Relaxed structures: Ni(111) on ZrO2(101) (tetragonal zirconia structure)

The metal film is strained to fit the substrate, and the learned potential PET-MAD placed it. DFT then relaxed the substrate's upper half and the film's two nearest planes, with the rest of the film rigid.

The substrate's slab alone (24 O and 12 Zr atoms), relaxed in r2SCAN+rVV10:
36
Lattice="0 -7.187 0 6.3211 -3.5935 0 0 0 26.4868" pbc="T T F"
O 5.3 -8.796 5.5
O 5.3 -5.202 5.5
O 1.806 -7.143 5.751
O 1.806 -3.549 5.751
Zr 0.832 -5.314 6.36
Zr 0.832 -1.721 6.36
Zr 4.074 -7.261 6.455
Zr 4.074 -3.667 6.455
O 3.239 -8.99 7.049
O 3.239 -5.397 7.049
O 5.955 -7.078 7.276
O 5.955 -3.484 7.276
O 1.065 -5.293 8.438
O 1.065 -1.7 8.438
O 3.822 -7.187 8.737
O 3.822 -3.594 8.737
Zr 6.129 -7.187 9.327
Zr 2.968 -5.39 9.327
Zr 6.129 -3.594 9.327
Zr 2.968 -1.797 9.327
O 5.237 -8.98 9.935
O 5.237 -5.387 9.935
O 1.702 -7.09 10.213
O 1.702 -3.496 10.213
O 3.123 -8.877 11.379
O 3.123 -5.284 11.379
O 5.86 -7.188 11.605
O 5.86 -3.595 11.605
Zr 5.006 -9.043 12.194
Zr 5.006 -5.45 12.194
Zr 1.926 -7.122 12.296
Zr 1.926 -3.528 12.296
O 0.958 -5.35 12.909
O 0.958 -1.756 12.909
O 3.789 -7.02 13.143
O 3.789 -3.426 13.143

The strained film alone (36 Ni atoms), relaxed in r2SCAN+rVV10:
36
Lattice="0 -7.187 0 6.3211 -3.5935 0 0 0 26.4868" pbc="T T F"
Ni 5.282 -8.173 15.365
Ni 3.175 -6.975 15.365
Ni 1.068 -5.777 15.365
Ni 5.282 -5.777 15.365
Ni 3.175 -4.579 15.365
Ni 1.068 -3.381 15.365
Ni 5.282 -3.381 15.365
Ni 3.175 -2.184 15.365
Ni 1.068 -0.986 15.365
Ni 5.999 -9.371 17.367
Ni 3.892 -8.173 17.367
Ni 1.785 -6.975 17.367
Ni 5.999 -6.975 17.367
Ni 3.892 -5.777 17.367
Ni 1.785 -4.58 17.367
Ni 5.999 -4.58 17.367
Ni 3.892 -3.382 17.367
Ni 1.785 -2.184 17.367
Ni 4.611 -9.377 19.381
Ni 2.504 -8.179 19.381
Ni 0.397 -6.981 19.381
Ni 4.611 -6.981 19.381
Ni 2.504 -5.784 19.381
Ni 0.397 -4.586 19.381
Ni 4.611 -4.586 19.381
Ni 2.504 -3.388 19.381
Ni 0.397 -2.19 19.381
Ni 5.314 -8.179 21.382
Ni 3.207 -6.981 21.382
Ni 1.1 -5.784 21.382
Ni 5.314 -5.784 21.382
Ni 3.207 -4.586 21.382
Ni 1.1 -3.388 21.382
Ni 5.314 -3.388 21.382
Ni 3.207 -2.19 21.382
Ni 1.1 -0.992 21.382
